Relaxed crystal structures

Ba2Ni3N2 (Cmce), relaxed in r2SCAN:
{"group": "Cmce", "cell": {"a": 7.073, "b": 10.337, "c": 7.375}, "sites": [["Ba", "8f", 0, 0.3308, 0.09], ["Ni", "8e", 0.25, 0.0737, 0.25], ["Ni", "4a", 0, 0, 0], ["N", "8f", 0, 0.0719, 0.2303]]}

Ba6Ni3N (P-3m1), relaxed in r2SCAN:
{"group": "P-3m1", "cell": {"a": 4.166, "c": 24.52}, "sites": [["Ni", "1a", 0, 0, 0], ["Ni", "2d", "1/3", "2/3", 0.011], ["Ba", "2d", "1/3", "2/3", 0.8985], ["Ba", "2c", 0, 0, 0.2692], ["Ba", "2d", "1/3", "2/3", 0.4408], ["N", "1b", 0, 0, 0.5]]}

Sr6Ni3N (P-3m1), relaxed in r2SCAN:
{"group": "P-3m1", "cell": {"a": 4.053, "c": 22.691}, "sites": [["Ni", "1a", 0, 0, 0], ["Ni", "2d", "1/3", "2/3", 0.0148], ["Sr", "2d", "1/3", "2/3", 0.8931], ["Sr", "2c", 0, 0, 0.2733], ["Sr", "2d", "1/3", "2/3", 0.4421], ["N", "1b", 0, 0, 0.5]]}

Sr15Ni3N2 (P-3m1), relaxed in r2SCAN:
{"group": "P-3m1", "cell": {"a": 4.09, "c": 54.518}, "sites": [["Ni", "1a", 0, 0, 0], ["Ni", "2d", "1/3", "2/3", 0.006], ["Sr", "2d", "1/3", "2/3", 0.9557], ["Sr", "2c", 0, 0, 0.1131], ["Sr", "2d", "1/3", "2/3", 0.179], ["Sr", "2d", "1/3", "2/3", 0.7555], ["Sr", "2c", 0, 0, 0.3143], ["N", "2d", "1/3", "2/3", 0.6617], ["Sr", "2d", "1/3", "2/3", 0.3622], ["Sr", "2d", "1/3", "2/3", 0.5667], ["Sr", "1b", 0, 0, 0.5]]}

Sr2Ni3 (P-3m1), relaxed in r2SCAN:
{"group": "P-3m1", "cell": {"a": 4.075, "c": 8.702}, "sites": [["Ni", "1a", 0, 0, 0], ["Ni", "2d", "1/3", "2/3", 0.0386], ["Sr", "2d", "1/3", "2/3", 0.7229]]}

Sr8NiN (P-3m1), relaxed in r2SCAN:
{"group": "P-3m1", "cell": {"a": 4.102, "c": 57.379}, "sites": [["Ni", "2d", "1/3", "2/3", 0.0001], ["Sr", "2c", 0, 0, 0.0347], ["Sr", "2d", "1/3", "2/3", 0.1003], ["Sr", "2d", "1/3", "2/3", 0.8368], ["Sr", "2c", 0, 0, 0.226], ["Sr", "2d", "1/3", "2/3", 0.2927], ["N", "2c", 0, 0, 0.3154], ["Sr", "2d", "1/3", "2/3", 0.6619], ["Sr", "2c", 0, 0, 0.4051], ["Sr", "2d", "1/3", "2/3", 0.4679]]}
